Relaxed structures: amorphous SiO2/HfO2 with an oxide layer of 75% Yb and 25% P

Each slab has the added oxide between SiO2 below and HfO2 above. Learned potentials melted, quenched and relaxed it. DFT then relaxed only its middle, for up to 12 steps.

A slab (Hf24O110P2Si24Yb6), relaxed in r2SCAN:
166
Lattice="10.5 0 0 0 10.5 0 0 0 29" pbc="T T F"
O 7.487 4.775 5.003
O 4.785 4.361 5.112
O 6.222 2.207 5.275
O 9.976 4.324 5.436
O 2.153 3.563 5.472
O 9.567 6.902 5.468
Si 6.265 3.812 5.561
O 1.538 8.068 5.688
O 0.274 1.742 5.762
Si 8.825 5.439 5.766
O 6.051 10.086 5.835
O 8.296 1.01 5.928
O 9.984 9.557 5.857
Si 0.625 3.317 6.006
Si 3.409 4.463 5.995
O 2.889 5.972 6.017
O 4.306 8.141 6.092
Si 10.488 8.053 6.206
Si 9.77 0.587 6.349
Si 6.728 1.001 6.259
Si 2.859 7.511 6.456
Si 5.507 8.925 6.838
O 6.395 3.799 7.182
O 8.242 5.737 7.252
O 6.797 7.999 7.276
O 3.838 4.085 7.529
O 0.604 3.731 7.56
O 6.477 1.127 7.887
O 0.049 7.833 7.858
O 9.853 0.628 7.956
O 2.609 7.785 8.04
Si 7.15 6.618 8.069
Si 5.287 4.387 8.191
O 4.895 9.647 8.156
O 5.663 5.964 8.257
Si 1.296 8.163 8.898
Si 5.766 0.233 9.029
Si 0.67 3.364 9.113
Si 0.14 0.488 9.341
O 1.14 9.722 9.322
O 1.059 1.816 9.46
O 7.79 6.829 9.51
O 5.307 3.733 9.658
O 1.836 4.324 9.706
O 6.977 9.958 9.797
O 9.775 3.627 9.909
O 4.922 1.169 10.056
O 1.517 7.388 10.3
O 9.5 0.362 10.507
Si 4.857 2.644 10.773
Si 8.171 9.925 10.863
Si 8.384 6.935 10.999
O 9.033 8.483 11.007
Si 2.225 4.163 11.27
O 9.523 5.783 11.262
O 3.381 3.042 11.368
Si 9.815 4.197 11.447
Si 2.126 7.184 11.788
O 2.691 5.593 11.895
O 5.848 2.749 12.03
O 0.82 3.851 12.024
O 7.33 6.884 12.156
O 7.738 10.213 12.368
O 8.826 3.451 12.468
O 3.346 7.87 12.51
O 0.731 7.518 12.696
Yb 9.651 9.588 13.167
Si 5.987 3.281 13.567
O 5.995 4.884 13.718
O 9.704 1.122 13.75
Si 8.893 2.558 13.872
Yb 4.054 6.331 13.911
O 4.7 0.503 13.957
O 7.265 2.465 14.196
Yb 7.588 6.404 14.155
P 0.578 7.043 14.24
O 9.812 6.227 14.339
O 4.603 2.922 14.404
O 5.725 7.544 14.351
O 2.476 1.65 14.475
O 8.332 8.658 14.502
Yb 6.346 9.738 14.54
O 1.858 6.35 14.598
P 3.959 1.531 14.77
O 0.344 8.431 14.909
O 9.706 3.303 15.03
Yb 0.713 1.963 15.597
O 4.206 6.402 16.102
O 5.141 9.069 16.087
Si 5.466 7.491 16.183
O 4.186 1.355 16.278
O 6.968 6.655 16.26
Hf 9.248 9.125 16.312
O 7.597 10.364 16.312
O 0.035 0.157 16.368
O 9.23 7.505 17.602
O 1.726 2.017 17.673
O 2.137 4.715 17.95
O 8.914 4.821 18.041
O 2.093 7.285 17.953
O 5.461 7.446 17.952
Hf 3.655 0.668 18.115
O 9.118 1.913 18.071
O 5.565 4.852 18.08
Hf 7.446 0.599 18.233
Yb 0.339 6.008 18.175
Hf 7.272 6.012 18.195
Hf 3.705 6.091 18.204
O 2.038 10.002 18.164
O 9.12 9.897 18.268
O 5.522 10.391 18.291
Hf 0.297 0.713 18.474
O 6.961 2.292 19.211
O 3.868 2.283 19.253
Hf 2.005 3.387 19.429
Hf 9.037 3.403 19.479
Hf 5.493 3.569 19.598
O 7.35 7.433 19.617
Hf 2.066 8.527 19.57
Hf 5.494 8.743 19.561
Hf 9.113 8.453 19.651
O 0.351 2.203 19.844
O 0.291 7.396 19.799
O 3.833 7.445 19.781
O 0.278 4.662 19.917
O 3.727 4.736 19.992
O 7.29 4.701 20.031
O 3.768 9.965 20.003
O 7.326 9.96 20.004
O 0.314 9.916 20.073
O 2.037 3.545 21.659
O 5.54 3.542 21.657
O 9.035 3.544 21.656
O 2.042 8.795 21.663
O 5.535 8.793 21.657
O 9.037 8.793 21.66
O 2.037 0.823 21.855
O 5.535 0.821 21.856
O 9.037 0.82 21.854
O 2.038 6.073 21.854
O 5.538 6.071 21.851
O 9.038 6.072 21.854
Hf 0.287 4.96 22.141
Hf 3.787 4.959 22.14
Hf 7.287 4.959 22.14
Hf 0.287 10.21 22.144
Hf 3.786 10.208 22.145
Hf 7.285 10.209 22.142
Hf 2.037 2.296 23.244
Hf 5.537 2.296 23.244
Hf 9.036 2.296 23.241
Hf 2.039 7.544 23.246
Hf 5.538 7.545 23.242
Hf 9.038 7.545 23.245
O 0.284 3.592 23.615
O 3.788 3.591 23.616
O 7.287 3.593 23.618
O 0.286 8.841 23.619
O 3.79 8.84 23.622
O 7.284 8.842 23.616
O 3.785 1.149 23.671
O 0.286 1.151 23.668
O 7.287 1.15 23.666
O 0.288 6.399 23.668
O 3.789 6.398 23.666
O 7.288 6.4 23.666

A slab (Hf24O110P2Si24Yb6), relaxed in r2SCAN:
166
Lattice="10.5 0 0 0 10.5 0 0 0 30" pbc="T T F"
O 8.751 1.072 5.493
O 0.899 1.515 5.61
O 9.747 3.645 5.701
O 7.981 8.925 5.771
O 6.188 0.344 5.971
O 3.649 1.097 6.025
O 9.071 6.394 5.977
Si 9.928 2.061 6.081
Si 7.746 10.481 6.21
O 7.373 4.471 6.349
Si 8.949 4.845 6.482
Si 2.13 1.106 6.608
Si 8.864 7.868 6.652
O 10.311 8.581 6.731
Si 5.07 1.144 6.823
O 5.533 2.681 6.989
O 1.906 10.106 7.185
Si 6.373 3.944 7.5
O 9.815 1.931 7.71
O 2.064 2.247 7.742
O 8.029 0.079 7.816
O 5.334 5.141 7.841
Si 0.784 9.171 7.868
O 9.45 4.824 8.039
O 8.181 7.773 8.137
O 4.922 0.519 8.323
Si 9.256 0.728 8.649
O 1.421 7.861 8.554
O 7.304 3.575 8.794
O 10.433 10.126 8.88
O 3.167 4.187 8.99
Si 4.35 5.271 9.109
Si 2.384 2.801 9.205
O 3.718 6.763 9.189
Si 8.49 4.547 9.34
Si 8.553 7.37 9.649
O 7.834 5.961 9.835
Si 2.321 7.364 9.802
Si 4.592 0.805 9.875
O 3.227 1.665 9.992
O 8.797 1.19 10.123
O 1.058 3.003 10.072
O 5.761 1.771 10.477
O 5.16 4.9 10.458
O 9.327 4.098 10.611
O 1.671 6.073 10.576
O 9.447 8.096 10.645
O 2.323 8.547 10.843
O 4.567 10.03 10.858
Si 0.17 3.514 11.303
Si 8.892 1.305 11.734
Si 5.943 1.958 12.06
Si 4.982 4.87 12.057
O 10.098 2.287 12.187
Si 1.908 5.747 12.157
O 7.539 1.972 12.349
O 0.965 4.432 12.346
O 3.477 5.356 12.439
O 9.278 10.413 12.449
Yb 1.145 9.06 12.468
Si 4.377 9.949 12.508
O 5.161 3.296 12.603
O 6.227 5.611 12.695
O 5.251 0.819 12.986
O 2.877 10.025 13.031
O 1.357 6.94 13.103
O 5.183 8.657 13.067
O 8.61 6.053 13.908
O 7.647 8.953 13.933
Si 8.961 9.88 14.019
Si 7.091 5.641 14.12
O 10.267 8.939 14.206
Si 6.159 8.45 14.377
O 7.003 4.12 14.769
Yb 10.383 6.773 14.766
O 6.277 6.896 14.829
O 0.692 1.904 14.858
O 8.621 0.635 15
Yb 5.162 2.832 15.049
O 3.27 1.806 15.139
Yb 9.254 2.938 15.115
O 0.01 4.644 15.289
O 5.681 9.449 15.548
P 1.86 1.698 15.794
O 4.133 4.347 15.994
O 1.911 0.348 16.5
O 5.804 1.613 16.614
O 1.004 6.755 16.567
Yb 7.396 10.262 16.766
Yb 4.066 10.445 16.775
O 1.759 2.805 16.924
O 8.616 8.548 17.05
O 9.347 3.214 17.138
Hf 0.591 4.596 17.164
P 4.12 5.014 17.349
O 4.909 6.286 17.339
O 3.411 8.648 17.584
O 2.621 5.285 17.823
Hf 2.012 7.489 18.197
O 5.893 9.658 18.235
O 3.778 1.354 18.383
O 7.545 1.043 18.53
O 4.616 4.071 18.472
O 10.197 5.892 18.522
O 0.038 1.014 18.734
Hf 5.676 2.12 18.685
Hf 9.032 7.634 18.696
Hf 5.289 7.8 18.843
O 7.185 6.736 18.867
O 7.069 3.563 19.017
Hf 1.985 1.969 19.088
Hf 9.009 2.425 19.073
O 0.492 3.527 19.064
O 0.568 8.525 19.146
O 3.54 7.035 19.482
O 8.676 9.134 19.942
O 2.768 3.357 20.206
Hf 7.295 5.162 20.237
Hf 3.539 5.133 20.335
Hf 6.931 10.167 20.276
Hf 10.486 10.233 20.259
Hf 0.028 5.01 20.374
O 5.707 1.28 20.514
O 5.788 8.611 20.548
O 8.925 3.804 20.559
O 1.697 0.81 20.677
O 5.44 5.75 20.709
O 8.969 6.348 20.734
O 8.915 1.037 20.761
O 1.752 6.001 20.755
O 0.15 5.049 22.403
O 3.642 5.041 22.401
O 7.143 5.043 22.398
O 0.142 10.298 22.398
O 3.644 10.293 22.396
O 7.148 10.292 22.397
O 0.145 2.326 22.589
O 3.645 2.319 22.593
O 7.147 2.319 22.592
O 0.147 7.574 22.592
O 3.645 7.568 22.595
O 7.147 7.569 22.593
Hf 1.893 1.208 22.879
Hf 5.395 1.206 22.88
Hf 8.897 1.206 22.882
Hf 1.895 6.456 22.887
Hf 5.395 6.455 22.884
Hf 8.897 6.457 22.883
Hf 0.146 3.792 23.984
Hf 3.644 3.79 23.984
Hf 7.146 3.79 23.982
Hf 0.146 9.044 23.982
Hf 3.646 9.042 23.981
Hf 7.147 9.041 23.982
O 1.893 2.642 24.408
O 5.396 2.642 24.407
O 8.897 2.643 24.41
O 1.896 5.085 24.363
O 5.394 5.083 24.356
O 8.893 5.084 24.354
O 1.896 7.896 24.411
O 5.396 7.893 24.407
O 8.897 7.893 24.41
O 1.894 10.336 24.351
O 5.395 10.334 24.353
O 8.894 10.335 24.357

A slab (Hf24O110P2Si24Yb6), relaxed in r2SCAN:
166
Lattice="10.5 0 0 0 10.5 0 0 0 30" pbc="T T F"
O 8.5 3.417 5.176
O 6.526 1.433 5.694
Si 7.221 2.867 6.096
O 3.839 0.305 6.264
O 5.876 3.805 6.309
Si 9.366 3.855 6.566
Si 5.399 0.698 6.661
O 9.153 5.465 6.718
O 0.466 3.497 6.785
O 6.089 9.77 6.928
O 1.533 9.385 7.115
Si 2.679 0.043 7.412
O 8.234 2.994 7.448
O 3.312 3.668 7.409
O 7.688 7.738 7.506
O 1.906 1.447 7.644
Si 4.943 3.433 7.619
Si 1.785 3.06 7.711
Si 8.811 6.591 7.839
O 5.182 1.82 7.851
O 10.291 7.312 8.031
Si 6.584 8.789 8.096
Si 1.046 8.331 8.294
O 2.461 7.602 8.737
O 5.242 8.067 8.718
O 5.672 4.279 8.799
O 3.459 9.999 8.758
O 8.081 5.749 9.036
O 7.314 9.8 9.145
O 1.367 3.552 9.207
Si 3.756 8.474 9.29
O 0.505 9.265 9.508
Si 6.809 5.011 9.756
Si 1.184 3.08 10.734
O 6 6.017 10.729
Si 7.389 10.394 10.654
O 7.712 4.067 10.754
O 9.023 10.471 10.837
O 6.613 1.267 10.874
O 3.584 8.345 10.902
Si 10.162 9.347 10.856
O 0.859 1.506 10.955
O 10.345 3.816 11.226
O 9.676 7.833 11.207
O 2.487 3.315 11.695
Si 8.905 4.175 11.824
O 1.528 6.689 11.788
O 6.928 9.354 11.827
Si 3 7.419 12.102
O 0.647 9.746 12.102
O 5.261 3.974 12.194
Si 10.457 6.854 12.229
Si 5.522 5.554 12.253
Si 0.815 0.807 12.419
O 9.337 5.658 12.464
O 4.098 6.351 12.525
Yb 6.033 2.142 12.637
O 8.331 3.114 12.944
O 2.241 1.141 13.156
Si 2.646 2.809 13.255
O 6.641 5.906 13.342
O 2.628 8.431 13.391
Si 6.823 9.761 13.421
O 10.22 1.358 13.455
O 7.659 0.752 13.582
O 5.329 10.432 13.6
O 0.032 7.538 13.721
Si 8.789 1.867 13.972
O 4.109 2.467 14.007
O 1.803 3.7 14.209
O 7.433 8.613 14.313
Yb 8.175 6.63 14.498
Si 1.472 7.861 14.475
Yb 3.548 10.285 14.709
O 9.969 5.268 15.32
O 2.102 6.689 15.252
O 8.585 2.425 15.428
O 1.294 9.216 15.393
Si 3.993 2.596 15.72
O 2.793 1.492 16.03
Yb 1.654 4.844 16.011
O 4.351 8.919 16.045
O 5.353 1.899 16.23
O 3.852 4.111 16.222
O 7.555 5.554 16.253
Hf 9.074 4.074 16.507
O 9.632 8.54 16.579
O 0.224 0.402 16.73
P 0.38 9.397 16.734
O 0.46 3.184 16.81
O 6.361 7.863 17.219
P 4.9 8.276 17.315
Yb 5.762 5.233 17.411
O 4.186 6.895 17.602
Hf 1.431 1.782 17.804
O 1.182 8.908 17.929
Yb 8.482 7.229 18.052
Hf 5.623 1.812 18.243
O 6.927 3.375 18.165
O 9.435 5.159 18.166
O 1.694 5.513 18.213
O 6.945 0.433 18.48
O 4.53 9.238 18.473
O 3.439 1.955 18.625
O 4.393 4.468 18.977
O 7.114 5.884 19.078
O 0.701 0.536 19.253
O 0.549 3.127 19.346
Hf 3.229 6.045 19.323
Hf 0.212 5.189 19.628
O 10.178 7.237 19.629
O 7.678 8.419 19.721
O 2.383 7.733 20.014
Hf 0.71 8.965 20.009
O 5.641 2.333 20.245
Hf 7.396 3.629 20.229
Hf 7.572 10.449 20.236
O 4.921 7.218 20.346
O 8.538 1.921 20.393
Hf 3.659 3.067 20.428
Hf 3.976 9.011 20.447
Hf 0.236 1.754 20.747
Hf 6.796 6.877 20.721
O 2.349 4.85 20.783
O 9.08 4.73 20.895
O 9.524 10.063 20.916
O 2.268 9.934 20.979
O 5.719 9.999 20.96
O 2.179 2.031 21.098
O 6.028 4.897 21.062
O 0.481 3.395 22.558
O 3.978 3.388 22.56
O 7.475 3.391 22.563
O 0.479 8.645 22.559
O 3.98 8.639 22.551
O 7.48 8.643 22.555
O 0.481 0.671 22.746
O 7.482 0.67 22.748
O 3.979 5.913 22.747
O 3.981 0.666 22.754
O 0.478 5.922 22.757
O 7.481 5.918 22.75
Hf 2.226 4.803 23.042
Hf 5.729 4.799 23.041
Hf 9.23 4.805 23.044
Hf 2.23 10.053 23.038
Hf 5.731 10.053 23.038
Hf 9.231 10.054 23.038
Hf 0.481 2.138 24.14
Hf 3.98 2.136 24.144
Hf 7.481 2.136 24.144
Hf 0.48 7.392 24.144
Hf 3.981 7.387 24.135
Hf 7.481 7.389 24.139
O 2.226 3.43 24.516
O 5.726 3.432 24.52
O 9.232 3.43 24.514
O 2.232 8.682 24.51
O 5.729 8.681 24.509
O 9.229 8.684 24.512
O 2.229 0.988 24.567
O 5.733 0.99 24.565
O 9.231 0.988 24.566
O 2.232 6.241 24.568
O 5.73 6.24 24.561
O 9.228 6.242 24.573

A slab (Hf24O110P2Si24Yb6), relaxed in r2SCAN:
166
Lattice="10.5 0 0 0 10.5 0 0 0 29" pbc="T T F"
O 1.021 2.878 5.118
O 8.848 3.365 5.098
O 9.662 0.844 5.249
O 8.934 8.699 5.246
O 3.728 3.622 5.284
O 1.872 5.429 5.305
O 8.555 5.945 5.328
O 5.6 1.878 5.586
Si 10.038 2.383 5.638
O 6.349 4.383 5.58
Si 2.183 3.877 5.714
Si 7.954 4.515 5.844
O 3.03 7.819 5.932
Si 5.149 3.364 6.032
Si 9.135 7.288 6.047
Si 8.817 10.15 5.98
O 4.617 9.996 6.101
O 7.244 10.468 6.097
O 0.26 7.228 6.225
Si 1.817 6.752 6.26
Si 5.798 0.552 6.477
Si 4.233 8.568 6.767
O 5.679 7.827 6.962
O 10.024 2.492 7.266
O 2.139 3.711 7.335
O 8.223 7.359 7.406
O 8.171 4.303 7.46
O 9.385 9.998 7.482
O 4.959 3.397 7.66
O 2.187 6.271 7.772
O 5.723 0.973 8.059
Si 6.803 7.678 8.131
Si 9.48 3.697 8.208
O 0.044 4.913 8.31
O 3.749 8.803 8.281
O 1.15 9.013 8.279
Si 1.66 4.864 8.367
Si 10.202 9.527 8.763
Si 5.404 2.369 8.856
O 6.334 6.497 9.145
O 6.857 8.995 9.058
Si 2.482 8.967 9.245
O 9.522 2.978 9.648
O 6.61 3.124 9.678
O 9.303 8.452 9.685
O 2.258 4.553 9.828
O 10.319 0.204 9.936
O 4.292 1.996 9.953
O 2.744 10.324 10.055
O 2.207 7.75 10.235
Si 7.848 8.852 10.334
Si 5.958 6.657 10.718
Si 3.195 1.15 10.826
O 1.896 2.137 10.835
O 7.939 10.32 10.999
O 4.554 7.249 11.149
P 9.614 3.308 11.153
Si 2.057 3.733 11.223
Si 6.807 3.752 11.188
Si 9.456 0.358 11.31
O 7.174 7.687 11.328
O 8.425 4.218 11.386
O 6.084 5.192 11.36
O 0.389 4.012 11.575
Si 2.944 7.362 11.638
O 9.459 1.939 11.794
O 2.341 6.016 12.225
O 3.795 0.846 12.312
O 6.46 2.711 12.287
O 3.146 3.679 12.393
O 9.849 10.074 12.633
O 2.848 8.564 12.673
Yb 4.789 2.513 13.452
O 7.548 5.105 13.94
Yb 3.855 9.807 13.906
Yb 7.271 7.152 13.999
Si 9.125 9.938 14.127
Yb 2.823 5.199 14.157
O 5.368 8.263 14.318
O 8.896 8.376 14.353
O 7.797 0.265 14.501
O 9.412 3.266 14.634
O 10.317 0.248 14.948
O 4.845 1.005 15.03
O 3.92 3.637 14.961
Si 7.985 3.974 14.983
O 6.854 2.867 15.355
O 2.211 10.126 15.393
O 1.315 4.955 15.566
O 3.575 6.52 15.645
P 1.017 0.463 15.841
O 1.399 1.963 15.874
O 6.734 6.597 16.011
Hf 6.699 0.964 16.068
Hf 5.104 7.67 16.222
Hf 10.478 3.643 16.274
O 8.54 4.683 16.457
Yb 3.67 2.317 16.56
O 6.01 9.52 16.638
O 0.564 10.498 17.24
Yb 2.237 5.893 17.317
O 8.091 0.409 17.56
O 9.799 2.462 17.73
O 3.46 4.141 17.723
O 3.588 8.034 17.728
O 5.453 1.686 17.754
Hf 7.613 5.898 17.811
O 8.665 7.756 17.795
O 3.101 0.542 17.895
O 0.507 4.759 18.012
O 1.05 7.508 18.234
Hf 7.298 9.224 18.2
O 6.119 7.335 18.297
Hf 2.002 9.366 18.265
O 6.341 4.672 18.661
Hf 9.793 0.857 19.141
Hf 4.52 0.722 19.259
Hf 4.574 4.217 19.327
Hf 10.102 3.696 19.424
Hf 9.927 7.804 19.36
Hf 4.606 7.854 19.464
O 5.784 9.598 19.481
O 8.865 5.912 19.629
O 0.524 9.616 19.55
O 0.716 2.17 19.763
O 3.659 5.997 19.763
O 8.584 9.42 19.818
O 8.579 2.367 19.905
O 3.78 2.457 19.91
O 3.282 9.41 19.887
O 4.586 0.685 21.5
O 9.833 0.682 21.48
O 4.583 4.184 21.499
O 9.833 4.177 21.484
O 4.586 7.679 21.498
O 9.834 7.683 21.482
O 2.058 0.681 21.687
O 7.304 0.678 21.684
O 2.059 4.178 21.689
O 7.304 4.18 21.677
O 2.06 7.683 21.689
O 7.305 7.678 21.674
Hf 3.175 2.429 21.985
Hf 8.422 2.43 21.962
Hf 3.176 5.931 21.982
Hf 8.424 5.929 21.962
Hf 3.174 9.432 21.981
Hf 8.422 9.429 21.961
Hf 0.581 0.679 23.07
Hf 5.84 0.677 23.081
Hf 0.585 4.176 23.072
Hf 5.841 4.179 23.078
Hf 0.585 7.68 23.069
Hf 5.842 7.676 23.077
O 9.791 2.428 23.437
O 9.792 5.93 23.436
O 9.789 9.435 23.435
O 1.733 2.426 23.506
O 4.546 2.433 23.459
O 6.989 2.43 23.495
O 1.731 5.929 23.499
O 4.545 5.93 23.458
O 6.989 5.929 23.493
O 1.73 9.429 23.503
O 4.545 9.432 23.453
O 6.988 9.423 23.495

A slab (Hf24O110P2Si24Yb6), relaxed in r2SCAN:
166
Lattice="10.5 0 0 0 10.5 0 0 0 30" pbc="T T F"
O 0.058 4.29 5.467
O 0.013 8.662 5.459
O 8.322 10.027 5.537
O 9.067 2.102 5.575
O 1.52 6.485 5.709
O 8.272 7.332 5.732
O 2.605 4.09 5.832
O 2.578 8.879 5.798
O 6.614 1.457 5.856
O 8.034 4.657 5.929
Si 9.26 3.594 6.136
Si 9.034 8.709 6.108
Si 8.101 0.973 6.211
Si 1.323 4.971 6.206
Si 1.286 8.006 6.187
O 4.821 10.1 6.222
O 4.25 2.17 6.316
O 4.728 7.453 6.353
Si 3.943 8.838 6.649
Si 5.319 1.043 6.712
Si 3.852 3.66 6.744
O 4.949 4.838 6.654
Si 8.076 6.075 6.736
Si 5.199 6.271 7.359
O 6.773 6.34 7.62
O 9.126 8.83 7.733
O 8.233 0.871 7.834
O 9.481 3.463 7.753
O 1.112 4.947 7.834
O 9.29 6.03 7.817
O 1.049 8.034 7.8
O 3.565 8.89 8.228
O 5.707 0.946 8.302
O 3.523 3.583 8.304
Si 10.117 4.784 8.457
Si 10.39 8.672 8.735
O 4.507 6.543 8.806
Si 7.152 0.854 9.053
O 1.491 1.993 9.081
O 0.25 10.163 9.216
Si 3.699 7.791 9.412
Si 2.691 3.022 9.56
Si 0.624 0.984 10.037
O 7.378 2.219 9.964
O 10.009 5.016 10.03
O 2.376 7.069 9.996
O 10.14 7.718 10.009
O 7.34 10.102 10.089
O 2.125 4.333 10.333
O 3.552 2.168 10.647
O 4.473 8.486 10.627
O 9.832 1.738 10.65
Si 10.018 6.402 10.944
Si 2.267 5.787 10.998
O 1.593 0.531 11.248
Si 8.391 2.176 11.246
Si 7.5 9.974 11.731
Si 2.936 1.226 11.838
O 0.913 6.182 11.849
O 8.728 6.436 11.836
O 3.578 5.733 11.928
Si 4.624 9.093 12.105
O 3.904 0.004 12.231
O 7.754 1.017 12.232
O 8.552 3.367 12.335
O 8.75 9.172 12.335
O 6.187 9.293 12.38
O 2.654 2.096 13.137
Yb 7.805 5.203 13.119
O 5.863 5.926 13.249
Si 4.34 6.333 13.223
O 4.018 7.99 13.184
O 10.316 0.308 13.661
Si 9.41 9.458 13.831
O 10.27 8.146 14.133
Yb 9.435 2.007 14.249
O 3.5 5.821 14.53
Yb 1.648 7.514 14.498
O 7.09 1.814 14.926
O 0.558 3.23 14.865
Hf 2.476 2.637 15.001
O 4.679 2.779 15.035
O 8.27 9.817 14.989
O 5.021 0.255 15.107
O 8.646 4.843 15.086
P 5.623 1.646 15.415
O 2.292 9.193 15.529
O 9.808 1.091 16.245
O 7.738 6.905 16.232
O 5.014 7.446 16.182
P 7.864 5.383 16.327
O 1.271 6.571 16.276
Hf 4.141 9.212 16.263
O 2.607 4.127 16.381
O 6.436 4.824 16.379
Hf 4.393 5.376 16.371
O 2.53 1.457 16.549
Hf 7.991 0.512 16.608
Yb 0.369 4.684 16.601
O 5.868 1.577 16.938
Yb 1.046 10.456 17.028
O 8.76 4.976 17.505
Hf 6.807 7.927 17.75
O 5.534 9.553 17.727
O 0.294 8.628 17.771
O 3.391 6.248 17.853
O 4.527 3.973 18.018
O 3.01 9.237 18.039
O 8.098 9.621 17.982
O 8.181 1.99 18.115
O 0.721 2.999 18.136
Hf 2.72 2.967 18.256
Hf 1.689 7.288 18.403
O 0.637 5.621 18.531
Yb 6.254 2.592 18.754
O 8.389 7.392 18.921
O 5.678 6.975 18.974
O 0.065 0.339 19.153
O 3.332 1.319 19.23
Hf 9.734 2.248 19.314
Hf 9.577 9.066 19.354
Hf 4.415 10.183 19.386
Hf 4.367 5.599 19.573
Hf 9.507 5.85 19.64
O 6.029 0.738 19.89
O 6.235 4.349 19.86
O 2.773 4.1 19.979
O 9.053 3.984 20.071
O 0.347 7.666 20.1
O 2.817 6.91 20.241
O 8.601 1.603 20.977
O 0.66 2.192 21.117
O 3.508 9.86 21.154
O 0.353 5.475 21.339
O 8.583 6.563 21.363
O 8.755 9.394 21.418
O 5.166 5.777 21.479
O 6.07 9.152 21.56
Hf 1.674 3.946 21.724
Hf 6.658 4.259 21.745
Hf 7.1 0.497 21.827
Hf 1.959 0.601 21.76
O 5.963 2.337 21.9
Hf 1.566 7.208 21.982
O 1.108 9.177 22.096
O 2.986 2.497 22.251
Hf 7.237 7.681 22.507
Hf 9.657 2.182 22.67
O 2.602 5.403 22.73
O 8.291 3.677 22.792
Hf 9.446 5.49 22.887
Hf 4.445 9.317 22.963
Hf 9.83 9.461 23.129
O 7.168 5.753 23.194
O 3.149 7.731 23.189
O 8.48 0.639 23.336
O 0.478 0.733 23.28
Hf 4.572 2.087 23.333
O 0.254 3.87 23.313
Hf 4.456 5.99 23.294
O 0.029 7.15 23.373
O 3.251 0.379 23.493
O 5.764 0.398 23.453
O 5.534 7.703 23.727
O 4.903 4.038 23.808
O 8.296 8.439 23.9
